Relaxed crystal structures

MgCdMnTe3 (P3m1), relaxed in r2SCAN:
{"group": "P3m1", "cell": {"a": 4.563, "c": 11.154}, "sites": [["Mg", "1a", 0, 0, 0], ["Cd", "1b", "1/3", "2/3", 0.3416], ["Mn", "1c", "2/3", "1/3", 0.6705], ["Te", "1a", 0, 0, 0.2508], ["Te", "1b", "1/3", "2/3", 0.596], ["Te", "1c", "2/3", "1/3", 0.9166]]}

MnTe (P4/nmm), relaxed in r2SCAN:
{"group": "P4/nmm", "origin": 1, "cell": {"a": 4.389, "c": 6.388}, "sites": [["Mn", "2a", 0, 0, 0], ["Te", "2c", 0, 0.5, 0.2545]]}

MnTe2 (Pa-3), relaxed in r2SCAN:
{"group": "Pa-3", "cell": {"a": 6.952}, "sites": [["Mn", "4a", 0, 0, 0], ["Te", "8c", 0.3846, 0.3846, 0.3846]]}

MnTe (P-3m1), relaxed in r2SCAN:
{"group": "P-3m1", "cell": {"a": 4.456, "c": 7.351}, "sites": [["Mn", "2d", "1/3", "2/3", 0.6197], ["Te", "2d", "1/3", "2/3", 0.25]]}

MgMnTe2 (P4/nmm), relaxed in r2SCAN:
{"group": "P4/nmm", "origin": 1, "cell": {"a": 4.196, "c": 13.025}, "sites": [["Mn", "2a", 0, 0, 0], ["Te", "2c", 0, 0.5, 0.1305], ["Mg", "2c", 0, 0.5, 0.4082], ["Te", "2c", 0, 0.5, 0.6265]]}

MgMn4Te5 (P4/nmm), relaxed in r2SCAN:
{"group": "P4/nmm", "origin": 1, "cell": {"a": 4.299, "c": 32.199}, "sites": [["Mn", "4f", 0, 0, 0.1011], ["Mn", "4f", 0, 0, 0.3034], ["Te", "2c", 0, 0.5, 0.1528], ["Te", "2c", 0, 0.5, 0.3548], ["Te", "2c", 0, 0.5, 0.9505], ["Te", "2c", 0, 0.5, 0.7483], ["Mg", "2c", 0, 0.5, 0.4623], ["Te", "2c", 0, 0.5, 0.5501]]}
